Relaxed structures from a DFT study of these cases:
- solid In(C17H30N3)(Me)2 (C17H30N3 has SMILES C1CCC(N=C([N-]C2CCCCC2)N2CCCC2)CC1); molecular crystal, 4 formula units per primitive cell, hypothetical packing copied from the Al analogue
- gaseous In(C17H30N3)(Me)2 (C17H30N3 has SMILES C1CCC(N=C([N-]C2CCCCC2)N2CCCC2)CC1); 4 formula units per primitive cell, hypothetical packing copied from the Al analogue

They can include metastable forms, forms that only their symmetry keeps from distorting, and reference structures, such as a clean host or a free molecule. Many lattices were held, and may come from another functional.

The crystal (InC19H36N3), relaxed in rev-vdW-DF2 with the lattice free:
{"group": "Pbcn", "cell": {"a": 18.616, "b": 10.403, "c": 9.889}, "sites": [["C", "4c", 0, 0.4132, 0.25], ["C", "8d", 0.0062, 0.2413, 0.8264], ["C", "8d", 0.037, 0.3753, 0.8516], ["C", "8d", 0.0781, 0.0646, 0.1149], ["C", "8d", 0.1238, 0.3748, 0.3371], ["C", "8d", 0.1595, 0.416, 0.2035], ["C", "8d", 0.1633, 0.2578, 0.3959], ["C", "8d", 0.2215, 0.177, 0.7792], ["C", "8d", 0.2401, 0.4405, 0.2206], ["C", "8d", 0.2439, 0.2818, 0.4127], ["H", "8d", 0.0266, 0.4107, 0.9548], ["H", "8d", 0.0425, 0.1647, 0.861], ["H", "8d", 0.0452, 0.2303, 0.6192], ["H", "8d", 0.0524, 0.0072, 0.0353], ["H", "8d", 0.0958, 0.3744, 0.8346], ["H", "8d", 0.1117, 0.1394, 0.0681], ["H", "8d", 0.1127, 0.0007, 0.1748], ["H", "8d", 0.1307, 0.4542, 0.4114], ["H", "8d", 0.1325, 0.4977, 0.6626], ["H", "8d", 0.1386, 0.2312, 0.4936], ["H", "8d", 0.1508, 0.3382, 0.1289], ["H", "8d", 0.1551, 0.1752, 0.3268], ["H", "8d", 0.1639, 0.1562, 0.7948], ["H", "8d", 0.2245, 0.2573, 0.7059], ["H", "8d", 0.2298, 0.3055, 0.9523], ["H", "8d", 0.2357, 0.0319, 0.6228], ["H", "8d", 0.2473, 0.1419, 0.9891], ["H", "8d", 0.2482, 0.4768, 0.7894], ["In", "4c", 0, 0.1556, 0.25], ["N", "4c", 0, 0.4553, 0.75], ["N", "8d", 0.0481, 0.3414, 0.3201]]}

A free molecule (19 C, 36 H, 1 In and 3 N atoms), relaxed in rev-vdW-DF2:
59
pbc="F F F"
H 2.084 -1.802 -1.009
H 1.706 -0.914 -2.511
H -1.916 -1.135 -1.911
H -1.505 -2.609 -0.992
H 1.537 -3.173 -3.332
H 0.844 -3.765 -1.798
H -1.159 -3.427 -3.231
H -0.523 -1.858 -3.794
H 3.146 4.104 -3.61
H 1.825 4.445 -2.478
H -3.165 -3.768 3.944
H -1.933 -2.561 4.352
H 1.057 2.829 -4.21
H 2.397 1.74 -3.821
H 3.935 4.057 -1.216
H 4.149 2.488 -2.005
H -0.976 -4.253 2.795
H -2.271 -3.946 1.628
H -4.085 -1.423 3.834
H -4.163 -2.23 2.261
H 0.119 2.538 -1.9
H 0.292 0.97 -2.708
H 3.167 2.173 0.274
H 1.826 3.265 -0.139
H -0.156 -1.893 2.541
H -0.192 -2.716 0.971
H -3.297 0.101 1.986
H -2 -0.23 3.157
H 2.481 0.626 -1.513
H -2.423 -1.651 0.494
H -1.499 3.393 0.058
H -0.41 4.388 1.072
H -1.939 3.772 1.749
H 1.296 0.157 3.472
H 0.095 1.111 4.396
H 1.616 1.873 3.864
N 0.066 -1.161 -1.155
N 0.962 0.759 -0.031
N -1.001 -0.083 0.703
C 1.309 -1.639 -1.775
C -1.109 -1.854 -1.698
C 0.869 -2.914 -2.499
C -0.556 -2.556 -2.94
C 2.519 3.655 -2.822
C -2.559 -2.947 3.525
C 1.705 2.487 -3.386
C 3.385 3.201 -1.642
C -1.649 -3.468 2.41
C -3.464 -1.821 3.015
C 0.862 1.819 -2.294
C 2.538 2.528 -0.56
C -0.833 -2.332 1.784
C -2.642 -0.694 2.383
C 1.734 1.346 -1.117
C -1.742 -1.21 1.253
C -1.105 3.537 1.073
C 0.837 1.149 3.586
C 0.011 -0.186 -0.185
In -0.098 1.711 1.701

A free molecule (19 C, 36 H, 1 In and 3 N atoms), relaxed in rev-vdW-DF2:
59
pbc="F F F"
H 2.059 -1.887 -0.906
H 1.796 -0.984 -2.424
H -1.858 -1.059 -2.012
H -1.555 -2.548 -1.075
H 1.578 -3.234 -3.257
H 0.784 -3.798 -1.762
H -1.128 -3.381 -3.294
H -0.401 -1.839 -3.822
H 3.497 3.976 -3.425
H 2.136 4.368 -2.36
H -3.521 -3.628 3.77
H -2.265 -2.469 4.241
H 1.389 2.793 -4.138
H 2.661 1.646 -3.688
H 4.161 3.886 -0.995
H 4.348 2.312 -1.782
H -1.293 -4.203 2.741
H -2.511 -3.85 1.506
H -4.34 -1.25 3.606
H -4.365 -2.059 2.033
H 0.323 2.533 -1.88
H 0.471 0.962 -2.687
H 3.24 2.031 0.444
H 1.969 3.182 -0.031
H -0.368 -1.879 2.527
H -0.353 -2.706 0.96
H -3.394 0.235 1.801
H -2.176 -0.142 3.041
H 2.58 0.52 -1.384
H -2.509 -1.553 0.36
H -1.387 3.441 -0.005
H -0.267 4.391 1.021
H -1.844 3.871 1.671
H 1.145 0.115 3.527
H -0.104 1.068 4.386
H 1.456 1.821 3.967
N 0.079 -1.165 -1.154
N 0.994 0.715 0.02
N -1.039 -0.043 0.646
C 1.332 -1.692 -1.711
C -1.093 -1.81 -1.758
C 0.879 -2.949 -2.459
C -0.506 -2.534 -2.972
C 2.812 3.55 -2.672
C -2.861 -2.833 3.383
C 1.979 2.42 -3.284
C 3.598 3.056 -1.453
C -1.913 -3.394 2.319
C -3.692 -1.674 2.822
C 1.055 1.785 -2.24
C 2.669 2.416 -0.419
C -1.021 -2.294 1.736
C -2.794 -0.583 2.234
C 1.845 1.272 -1.023
C -1.854 -1.138 1.156
C -1.009 3.579 1.018
C 0.69 1.111 3.627
C 0.013 -0.189 -0.187
In -0.116 1.711 1.695
